Relaxed surfaces of La9O8C48 (P-3m1)

Miller indices refer to the conventional cell with roughly a = 8.6 Å, c = 12.4 Å. A slab's termination, or an adsorbate's site, needn't be the most stable one. Unless it was free, the lattice is the bulk crystal's, which may come from another functional.

A (0001) slab (96 C, 18 La and 16 O atoms), relaxed in r2SCAN+rVV10:
130
Lattice="8.5476 0 0 0 14.8049 0 0 0 28.043" pbc="T T F"
La 0 14.785 8.037
C 3.565 1.223 10.012
C 4.983 1.223 10.012
C 1.431 2.467 10.021
C 2.855 2.458 10.014
C 5.692 2.458 10.014
C 7.117 2.467 10.021
C 0.715 3.693 10.024
C 3.564 3.691 9.992
C 4.983 3.691 9.992
C 7.832 3.693 10.024
C 1.425 4.926 9.998
C 2.85 4.924 9.991
C 5.697 4.924 9.991
C 7.122 4.926 9.998
C 0.715 6.154 9.999
C 3.563 6.154 9.986
C 4.985 6.154 9.986
C 7.833 6.154 9.999
C 1.427 7.385 9.994
C 2.847 7.385 9.99
C 5.7 7.385 9.99
C 7.12 7.385 9.994
C 0.715 8.617 10.005
C 3.564 8.618 9.995
C 4.984 8.618 9.995
C 7.833 8.617 10.005
C 1.425 9.845 10.004
C 2.851 9.848 10.002
C 5.696 9.848 10.002
C 7.122 9.845 10.004
C 0.714 11.077 10.026
C 3.565 11.079 10.009
C 4.983 11.079 10.009
C 7.833 11.077 10.026
C 1.431 12.304 10.037
C 2.854 12.313 10.041
C 5.693 12.313 10.041
C 7.117 12.304 10.037
C 3.564 13.548 10.032
C 4.984 13.548 10.032
C 2.86 14.787 10.024
C 5.687 14.787 10.024
C 0.721 1.228 10.125
C 7.826 1.228 10.125
C 0.718 13.541 10.13
C 7.829 13.541 10.13
C 1.432 14.79 10.147
C 7.116 14.79 10.147
La 0 2.454 12.579
La 4.274 2.462 12.574
La 2.123 6.162 12.594
La 6.425 6.162 12.594
La 0 9.866 12.567
La 4.274 9.889 12.61
La 2.142 13.571 12.578
La 6.405 13.571 12.578
O 2.157 1.275 13.133
O 6.391 1.275 13.133
O 0 4.929 13.114
O 4.274 4.958 13.109
O 2.178 8.602 13.113
O 6.37 8.602 13.113
O 0 12.308 13.122
O 4.274 12.319 13.145
O 0 2.445 14.934
O 4.274 2.473 14.929
O 2.117 6.127 14.91
O 6.431 6.127 14.91
O 0 9.888 14.898
O 4.274 9.899 14.921
O 2.096 13.605 14.93
O 6.451 13.605 14.93
La 2.151 1.241 15.449
La 6.397 1.241 15.449
La 0 12.318 15.433
La 0 4.94 15.469
La 4.274 4.948 15.464
La 2.131 8.636 15.465
La 6.416 8.636 15.465
La 4.274 12.341 15.476
C 3.553 6.174 17.918
C 4.995 6.174 17.918
C 2.842 7.417 17.896
C 5.705 7.417 17.896
C 3.555 8.666 17.913
C 4.992 8.666 17.913
C 2.846 0.017 18.049
C 5.701 0.017 18.049
C 3.559 1.249 18.044
C 4.989 1.249 18.044
C 2.848 2.476 18.046
C 5.699 2.476 18.046
C 3.559 3.71 18.019
C 4.989 3.71 18.019
C 1.418 4.945 18.029
C 2.843 4.936 18.022
C 5.704 4.936 18.022
C 7.129 4.945 18.029
C 0.709 6.18 18.031
C 7.839 6.18 18.031
C 1.413 7.42 18.019
C 7.134 7.42 18.019
C 0.71 8.659 18.011
C 7.838 8.659 18.011
C 1.42 9.895 18.002
C 2.843 9.903 18.006
C 5.704 9.903 18.006
C 7.128 9.895 18.002
C 0.709 11.129 18.034
C 3.56 11.13 18.017
C 4.988 11.13 18.017
C 7.839 11.129 18.034
C 1.423 12.36 18.041
C 2.849 12.362 18.039
C 5.699 12.362 18.039
C 7.125 12.36 18.041
C 0.71 13.59 18.048
C 3.559 13.59 18.038
C 4.989 13.59 18.038
C 7.838 13.59 18.048
C 1.426 0.018 18.053
C 7.121 0.018 18.053
C 0.711 1.248 18.057
C 7.837 1.248 18.057
C 1.424 2.479 18.052
C 7.124 2.479 18.052
C 0.709 3.711 18.051
C 7.838 3.711 18.051
La 4.274 7.422 20.006

A (01-12) slab (144 C, 27 La and 24 O atoms), relaxed in r2SCAN+rVV10 with the first 77 atoms held:
195
Lattice="8.5476 0 0 0 19.3137 0 0 0 29.7351" pbc="T T F"
C 3.555 6.196 12.31
C 4.992 6.196 12.31
C 0.71 6.124 12.408
C 7.837 6.124 12.408
O 0 10.98 12.377
O 4.274 10.974 12.389
O 0 14.014 12.593
O 4.274 14.008 12.605
C 3.564 18.864 12.574
C 4.984 18.864 12.574
C 0.719 18.792 12.671
C 7.829 18.792 12.671
La 2.152 15.299 12.971
La 6.395 15.299 12.971
C 2.838 7.147 13.108
C 5.709 7.147 13.108
C 1.418 7.085 13.184
C 7.13 7.085 13.184
C 1.428 0.486 13.386
C 2.851 0.496 13.366
C 5.696 0.496 13.366
C 7.12 0.486 13.386
C 3.557 8.101 13.907
C 4.991 8.101 13.907
C 0.71 8.024 13.985
C 7.837 8.024 13.985
C 0.713 1.435 14.167
C 3.561 1.439 14.156
C 4.986 1.439 14.156
C 7.835 1.435 14.167
La 0 12.505 14.371
La 4.274 12.498 14.407
C 1.423 8.97 14.778
C 2.846 8.981 14.773
C 5.702 8.981 14.773
C 7.124 8.97 14.778
O 2.139 13.808 14.763
O 6.408 13.808 14.763
La 4.274 5.674 14.868
C 1.423 2.378 14.957
C 2.846 2.368 14.963
C 5.702 2.368 14.963
C 7.124 2.378 14.957
O 2.139 16.855 14.972
O 6.408 16.855 14.972
La 4.274 18.164 15.328
La 0 18.157 15.365
C 0.713 9.913 15.568
C 3.561 9.91 15.579
C 4.986 9.91 15.579
C 7.835 9.913 15.568
C 3.557 3.247 15.828
C 4.991 3.247 15.828
C 0.71 3.325 15.75
C 7.837 3.325 15.75
C 1.428 10.863 16.349
C 7.12 10.863 16.349
C 2.851 10.853 16.369
C 5.696 10.853 16.369
C 2.838 4.201 16.628
C 5.709 4.201 16.628
C 1.418 4.264 16.551
C 7.13 4.264 16.551
La 2.152 15.363 16.765
La 6.395 15.363 16.765
C 0.719 11.87 17.064
C 7.829 11.87 17.064
O 0 16.648 17.142
O 4.274 16.654 17.131
C 3.564 11.798 17.161
C 4.984 11.798 17.161
O 4.274 0.375 17.347
C 0.71 5.224 17.328
C 7.837 5.224 17.328
O 0 0.369 17.358
C 3.555 5.153 17.425
C 4.992 5.153 17.425
C 0.7 12.918 8.086
C 3.572 12.916 8.092
C 4.975 12.916 8.092
C 7.848 12.918 8.086
La 2.137 10.6 8.283
La 6.411 10.6 8.283
O 0 9.463 8.415
O 4.274 9.476 8.445
C 1.417 14.077 8.558
C 2.862 14.075 8.565
C 5.685 14.075 8.565
C 7.131 14.077 8.558
La 0 18.192 8.838
C 1.478 0.837 9.261
C 7.07 0.837 9.261
C 2.809 0.883 9.288
C 5.738 0.883 9.288
C 0.72 15.074 9.311
C 3.558 15.09 9.302
C 4.989 15.09 9.302
C 7.828 15.074 9.311
C 0.716 1.948 9.787
C 7.832 1.948 9.787
C 3.57 1.964 9.788
C 4.978 1.964 9.788
La 0 7.685 9.754
La 4.274 7.691 9.773
C 2.855 16.023 10.147
C 5.693 16.023 10.147
O 2.124 8.469 10.166
O 6.423 8.469 10.166
C 1.432 15.995 10.175
C 7.116 15.995 10.175
C 1.421 3.047 10.345
C 7.127 3.047 10.345
C 2.846 3.058 10.34
C 5.701 3.058 10.34
O 2.138 11.493 10.48
O 6.41 11.493 10.48
La 0 12.581 10.659
La 4.274 12.573 10.668
C 3.561 4.147 10.922
C 4.987 4.147 10.922
C 0.709 4.126 10.95
C 7.839 4.126 10.95
C 3.566 16.955 10.971
C 4.981 16.955 10.971
C 0.719 16.893 11.054
C 7.829 16.893 11.054
C 1.422 5.163 11.623
C 2.844 5.178 11.599
C 5.704 5.178 11.599
C 7.126 5.163 11.623
C 1.434 17.869 11.833
C 2.853 17.899 11.794
C 5.695 17.899 11.794
C 7.114 17.869 11.833
La 2.135 9.842 12.16
La 6.413 9.842 12.16
La 2.135 1.507 17.576
La 6.413 1.507 17.576
C 1.434 12.794 17.902
C 2.853 12.763 17.941
C 5.695 12.763 17.941
C 7.114 12.794 17.902
C 1.422 6.185 18.112
C 2.844 6.17 18.137
C 5.704 6.17 18.137
C 7.126 6.185 18.112
C 0.719 13.77 18.681
C 7.829 13.77 18.681
C 0.709 7.222 18.785
C 3.561 7.201 18.813
C 4.987 7.201 18.813
C 7.839 7.222 18.785
C 3.566 13.707 18.765
C 4.981 13.707 18.765
La 0 18.081 19.076
La 4.274 18.089 19.067
O 2.138 19.17 19.255
O 6.41 19.17 19.255
C 1.421 8.302 19.39
C 2.846 8.29 19.395
C 5.701 8.29 19.395
C 7.127 8.302 19.39
O 2.124 2.879 19.569
O 6.423 2.879 19.569
C 2.855 14.639 19.588
C 5.693 14.639 19.588
C 1.432 14.667 19.56
C 7.116 14.667 19.56
C 0.716 9.401 19.948
C 3.57 9.385 19.947
C 4.978 9.385 19.947
C 7.832 9.401 19.948
La 0 3.664 19.982
La 4.274 3.658 19.962
C 2.809 10.466 20.447
C 5.738 10.466 20.447
C 0.72 15.588 20.424
C 3.558 15.572 20.433
C 4.989 15.572 20.433
C 7.828 15.588 20.424
C 1.478 10.511 20.474
C 7.07 10.511 20.474
La 0 12.471 20.897
C 1.417 16.585 21.177
C 2.862 16.587 21.17
C 5.685 16.587 21.17
C 7.131 16.585 21.177
O 0 1.885 21.32
O 4.274 1.873 21.29
La 2.137 0.749 21.452
La 6.411 0.749 21.452
C 0.7 17.745 21.649
C 3.572 17.746 21.643
C 4.975 17.746 21.643
C 7.848 17.745 21.649

A (0001) slab (48 C, 9 La and 8 O atoms), relaxed in r2SCAN+rVV10 with the first 12 atoms held:
65
Lattice="8.5476 0 0 -4.2738 7.4024 0 0 0 25.8685" pbc="T T F"
La 0 2.485 12.588
La 4.274 2.467 12.555
La -2.122 6.16 12.588
La 2.122 6.16 12.588
O 2.139 1.235 13.124
O 6.408 1.235 13.124
O 0 4.935 13.136
O 4.274 4.932 13.124
O 0 2.47 14.92
O 4.274 2.467 14.907
O -2.135 6.167 14.92
O 2.135 6.167 14.92
La 0 0 7.989
C 2.861 0 10.018
C 5.687 0 10.018
C 3.564 1.236 10.01
C 4.984 1.236 10.01
C -1.43 2.478 10.018
C 1.43 2.478 10.018
C 2.852 2.468 10.01
C 5.695 2.468 10.01
C -0.712 3.704 10.027
C 0.712 3.704 10.027
C 3.562 3.698 10.01
C 4.985 3.698 10.01
C -2.843 4.925 10.018
C -1.422 4.934 10.027
C 1.422 4.934 10.027
C 2.843 4.925 10.018
C -0.71 6.167 10.027
C 0.71 6.167 10.027
C 1.436 0.002 10.11
C 7.112 0.002 10.11
C 0.719 1.243 10.11
C 7.828 1.243 10.11
C 3.557 6.158 10.11
C 4.99 6.158 10.11
La 2.145 1.239 15.434
La 6.402 1.239 15.434
La 4.274 4.925 15.434
La 0 4.935 15.458
C 1.425 0 18.024
C 2.849 0 18.026
C 5.699 0 18.026
C 7.122 0 18.024
C -0.713 1.234 18.024
C 0.713 1.234 18.024
C 3.561 1.234 18.026
C 4.987 1.234 18.026
C -1.425 2.467 18.026
C 1.425 2.467 18.026
C 2.849 2.467 18.026
C 5.698 2.467 18.026
C -0.712 3.701 18.032
C 0.712 3.701 18.032
C 3.562 3.702 18.026
C 4.985 3.702 18.026
C -2.85 4.935 18.026
C -1.424 4.935 18.032
C 1.424 4.935 18.032
C 2.85 4.935 18.026
C -3.561 6.168 18.024
C -0.712 6.168 18.032
C 0.712 6.168 18.032
C 3.561 6.168 18.024

A (10-10) slab (96 C, 18 La and 16 O atoms), relaxed in r2SCAN+rVV10 with the first 45 atoms held:
130
Lattice="8.5476 0 0 0 12.403 0 0 0 29.2118" pbc="T T F"
C 2.846 2.196 12.75
C 5.702 2.196 12.75
La 4.274 4.768 12.738
C 1.422 2.175 12.755
C 7.125 2.175 12.755
La 0 4.735 12.756
O 0 7.087 12.756
O 4.274 7.1 12.753
C 1.423 10.218 12.755
C 2.846 10.207 12.75
C 5.702 10.207 12.75
C 7.124 10.218 12.755
C 0.71 2.175 13.989
C 7.837 2.175 13.989
C 3.555 2.295 13.981
C 4.992 2.295 13.981
O 2.135 5.304 13.988
O 6.413 5.304 13.988
La 2.122 7.635 13.981
La 6.426 7.635 13.981
C 3.557 10.108 13.98
C 4.991 10.108 13.98
C 0.71 10.218 13.989
C 7.837 10.218 13.989
La 4.274 0 15.223
C 1.418 2.196 15.224
C 7.13 2.196 15.224
C 2.838 2.295 15.222
C 5.709 2.295 15.222
C 2.838 10.108 15.225
C 5.709 10.108 15.225
C 1.418 10.207 15.223
C 7.13 10.207 15.223
C 0.71 2.185 16.458
C 7.837 2.185 16.458
C 3.557 2.295 16.467
C 4.991 2.295 16.467
La 2.122 4.768 16.466
La 6.426 4.768 16.466
O 2.135 7.1 16.459
O 6.413 7.1 16.459
C 3.555 10.108 16.466
C 4.992 10.108 16.466
C 0.71 10.229 16.458
C 7.837 10.229 16.458
La 0 0.758 6.789
C 1.475 2.531 7.829
C 7.073 2.531 7.829
C 2.812 2.611 7.873
C 5.736 2.611 7.873
C 2.808 11.281 7.991
C 5.739 11.281 7.991
C 1.485 11.371 7.958
C 7.063 11.371 7.958
C 0.715 2.285 9.042
C 3.564 2.326 9.043
C 4.984 2.326 9.043
C 7.832 2.285 9.042
C 0.719 10.948 9.102
C 3.565 10.864 9.107
C 4.983 10.864 9.107
C 7.829 10.948 9.102
La 2.142 4.821 9.417
La 6.406 4.821 9.417
O 2.13 7.14 9.725
O 6.418 7.14 9.725
C 1.427 2.164 10.278
C 2.847 2.153 10.272
C 5.7 2.153 10.272
C 7.121 2.164 10.278
C 1.416 10.621 10.302
C 2.848 10.594 10.308
C 5.7 10.594 10.308
C 7.131 10.621 10.302
O 0 5.309 10.378
O 4.274 5.325 10.373
La 0 7.759 10.431
La 4.274 7.764 10.408
C 0.715 2.163 11.521
C 3.557 2.181 11.515
C 4.99 2.181 11.515
C 7.833 2.163 11.521
C 0.708 10.405 11.528
C 3.561 10.36 11.523
C 4.987 10.36 11.523
C 7.839 10.405 11.528
O 0 5.264 17.554
O 4.274 5.258 17.553
La 4.274 7.648 17.579
La 0 7.667 17.579
C 1.424 2.144 17.698
C 7.123 2.144 17.698
C 2.845 2.157 17.697
C 5.702 2.157 17.697
C 1.422 10.242 17.702
C 2.845 10.222 17.701
C 5.702 10.222 17.701
C 7.126 10.242 17.702
C 0.711 2.045 18.935
C 7.837 2.045 18.935
C 3.562 2.072 18.937
C 4.986 2.072 18.937
C 3.558 10.244 18.938
C 4.989 10.244 18.938
C 0.712 10.272 18.94
C 7.835 10.272 18.94
O 0 7.143 19.851
O 4.274 7.129 19.874
La 0 4.696 19.999
La 4.274 4.712 20.007
C 1.435 2.036 20.175
C 2.838 2.046 20.173
C 5.709 2.046 20.173
C 7.113 2.036 20.175
C 1.424 10.203 20.188
C 2.85 10.198 20.186
C 5.698 10.198 20.186
C 7.124 10.203 20.188
O 2.129 5.35 20.657
O 6.419 5.35 20.657
La 2.131 7.649 21.043
La 6.416 7.649 21.043
C 0.637 2.144 21.333
C 7.91 2.144 21.333
C 3.635 2.167 21.331
C 4.912 2.167 21.331
C 0.666 9.819 21.34
C 3.605 9.791 21.331
C 4.943 9.791 21.331
C 7.881 9.819 21.34

A (11-23) slab (192 C, 36 La and 32 O atoms), relaxed in r2SCAN+rVV10 with the first 110 atoms held:
260
Lattice="14.8049 0 0 7.4024 17.8388 0 0 0 26.8569" pbc="T T F"
C 6.168 9.632 11.036
C 8.637 9.625 11.028
C 11.101 9.624 11.029
C 18.508 9.631 11.038
C 13.561 9.704 11.119
C 16.047 9.703 11.12
C 7.401 2.925 11.291
O 8.638 13.845 11.299
O 16.04 13.849 11.296
C 2.469 3.01 11.362
C 4.929 2.999 11.357
C 9.876 2.999 11.357
C 12.336 3.018 11.369
C 14.805 3.006 11.35
C 4.934 9.12 11.531
C 7.402 9.132 11.535
C 9.871 9.113 11.523
C 12.331 9.124 11.543
C 17.278 9.124 11.542
La 12.337 17.027 11.511
La 19.722 17.004 11.487
C 14.806 9.188 11.619
La 7.402 5.552 11.943
C 14.804 1.916 12.267
C 2.473 1.98 12.343
C 12.331 1.98 12.343
C 4.934 1.991 12.362
C 7.403 1.972 12.35
C 9.871 1.984 12.354
La 9.87 11.916 12.375
La 17.29 11.939 12.398
C 4.929 8.105 12.528
C 9.876 8.105 12.528
C 12.336 8.094 12.524
C 14.805 8.098 12.535
C 17.274 8.086 12.517
C 7.403 8.179 12.594
O 13.57 15.097 12.586
O 20.972 15.094 12.59
C 1.244 1.4 12.766
C 13.562 1.401 12.765
C 8.637 1.471 12.85
C 11.102 1.473 12.848
O 12.335 12.311 12.783
O 19.74 12.32 12.792
C 3.704 1.48 12.856
C 6.167 1.479 12.858
C 3.699 7.576 13.01
C 11.105 7.584 13.018
C 13.571 7.582 13.019
C 16.04 7.574 13.012
La 8.645 15.457 12.984
La 16.047 15.479 12.962
C 6.159 7.663 13.094
C 8.645 7.664 13.093
C 1.244 0.369 13.763
C 11.102 0.448 13.839
C 13.562 0.368 13.764
C 3.704 0.456 13.847
C 6.167 0.458 13.845
C 8.637 0.45 13.837
La 6.16 10.414 13.873
La 13.562 10.392 13.894
C 3.699 6.552 14.001
C 11.105 6.559 14.009
C 13.571 6.561 14.007
C 16.04 6.553 13.999
C 6.159 6.632 14.091
C 8.645 6.631 14.092
O 9.87 13.551 14.065
O 17.275 13.56 14.074
O 8.638 10.777 14.267
O 16.04 10.774 14.27
C 7.401 17.692 14.263
C 9.876 17.766 14.329
C 12.336 17.785 14.34
C 14.805 17.773 14.322
C 17.274 17.777 14.333
C 19.734 17.766 14.329
C 12.336 6.048 14.503
C 17.274 6.041 14.495
C 4.929 6.052 14.514
C 9.876 6.052 14.514
C 14.805 6.06 14.507
La 12.32 13.932 14.459
La 19.74 13.955 14.482
C 7.403 6.116 14.59
La 14.805 2.48 14.914
C 14.804 16.683 15.238
La 17.272 8.844 15.346
C 7.403 16.739 15.322
C 12.331 16.747 15.315
C 17.278 16.747 15.314
C 9.871 16.751 15.325
C 19.739 16.758 15.334
La 9.888 8.867 15.37
C 2.474 5.033 15.5
C 4.934 5.023 15.495
C 7.402 5.026 15.507
C 9.871 5.014 15.488
C 12.331 5.034 15.5
C 14.806 5.108 15.566
O 6.167 12.026 15.558
O 13.57 12.022 15.561
C 13.562 16.168 15.737
C 16.048 16.167 15.738
C 8.637 16.238 15.821
C 11.102 16.24 15.819
C 18.509 16.247 15.828
C 20.972 16.246 15.829
La 14.808 9.089 8.015
La 6.425 15.305 7.975
La 13.816 15.34 7.984
C 6.182 12.91 8.297
C 13.578 12.928 8.269
C 8.627 12.977 8.337
C 11.11 12.966 8.33
C 16.04 12.975 8.289
C 18.523 12.956 8.315
C 13.565 7.127 8.533
C 16.046 7.128 8.537
C 3.713 7.202 8.676
C 11.089 7.205 8.693
C 7.418 12.296 8.656
C 9.86 12.331 8.672
C 12.327 12.328 8.654
C 14.821 12.341 8.659
C 17.278 12.331 8.652
C 19.742 12.307 8.652
O 15.651 16.322 8.839
La 4.981 1.805 8.862
La 12.395 1.883 8.899
C 12.328 6.542 8.907
C 14.805 6.501 8.897
C 17.281 6.546 8.917
O 8.225 16.299 8.877
C 4.933 6.585 8.995
C 9.871 6.589 9.018
C 6.2 7.247 9.036
C 7.402 6.506 9.109
C 8.602 7.248 9.057
O 10.824 0.555 9.335
O 3.425 0.486 9.361
C 7.404 5.06 9.375
La 17.36 14.891 9.432
C 4.939 11.149 9.526
C 7.41 11.142 9.522
C 9.864 11.162 9.536
C 12.329 11.171 9.545
La 9.97 14.903 9.454
C 4.933 5.23 9.564
C 9.867 5.227 9.573
C 14.814 11.243 9.612
C 17.28 11.184 9.555
C 2.468 5.304 9.669
C 12.337 5.299 9.656
C 14.807 5.298 9.684
O 13.684 0.426 9.809
C 6.153 4.505 9.797
C 8.655 4.497 9.796
O 6.286 0.397 9.854
O 12.537 15.309 9.891
O 19.935 15.294 9.882
C 3.694 4.682 10.019
C 11.105 4.679 10.018
C 6.17 10.621 10.005
C 8.639 10.625 10.014
C 11.098 10.639 10.018
C 18.511 10.645 10.025
La 8.687 0.36 10.145
C 13.574 4.721 10.075
C 16.041 4.714 10.071
C 13.561 10.695 10.084
C 16.053 10.708 10.101
La 1.274 0.343 10.162
C 8.654 3.408 10.748
C 6.156 3.435 10.777
C 3.691 3.543 10.894
C 11.108 3.554 10.905
C 13.576 3.569 10.916
C 16.039 3.553 10.897
La 6.234 13.392 10.982
La 13.628 13.414 10.973
O 10.003 16.447 11.411
O 17.377 16.472 11.379
O 4.802 9.424 15.445
O 12.233 9.399 15.478
C 8.631 4.463 15.941
La 8.571 12.479 15.875
La 15.982 12.457 15.884
C 3.711 4.489 15.963
C 6.168 4.479 15.96
C 11.1 4.478 15.952
C 13.553 4.624 16.109
C 16.051 4.597 16.08
La 6.129 7.689 16.695
La 13.52 7.672 16.712
C 6.167 3.318 16.786
C 8.634 3.311 16.782
C 3.708 3.35 16.837
C 11.102 3.353 16.839
C 11.099 15.226 16.832
C 13.557 15.163 16.756
C 16.049 15.176 16.773
C 18.511 15.232 16.839
C 20.971 15.246 16.843
C 8.635 15.25 16.852
O 8.523 7.606 17.048
O 15.921 7.635 17.002
O 9.674 10.577 16.975
O 17.073 10.562 16.966
C 13.552 3.535 17.061
C 16.054 3.527 17.06
C 4.934 2.728 17.188
C 7.4 2.734 17.173
C 9.871 2.733 17.201
C 14.796 14.628 17.244
C 2.469 2.802 17.293
C 12.34 2.805 17.284
C 7.395 14.729 17.334
C 9.865 14.722 17.33
C 12.33 14.687 17.302
C 17.281 14.7 17.312
C 19.746 14.709 17.321
La 4.835 10.968 17.403
La 12.25 10.98 17.425
C 14.803 2.972 17.482
O 3.978 7.546 17.496
O 11.383 7.477 17.522
C 14.805 1.527 17.748
C 1.203 0.785 17.821
C 13.605 0.784 17.799
C 12.336 1.443 17.839
C 2.469 1.447 17.862
C 4.926 1.486 17.939
C 7.402 1.531 17.96
C 9.879 1.49 17.95
La 9.812 6.149 17.958
La 17.226 6.227 17.995
O 13.959 9.549 18.018
O 6.58 9.572 17.98
C 3.69 0.83 18.181
C 11.119 0.827 18.164
C 12.332 13.54 18.205
C 14.789 13.53 18.198
C 17.283 13.543 18.203
C 19.749 13.54 18.185
C 7.387 13.575 18.201
C 9.868 13.564 18.205
C 6.162 0.904 18.32
C 8.643 0.905 18.324
C 6.178 12.894 18.519
C 11.086 12.915 18.542
C 18.499 12.905 18.527
C 13.57 12.896 18.568
C 16.032 12.943 18.588
C 8.623 12.96 18.56
La 14.802 16.782 18.842
La 15.794 10.531 18.872
La 8.38 10.566 18.882
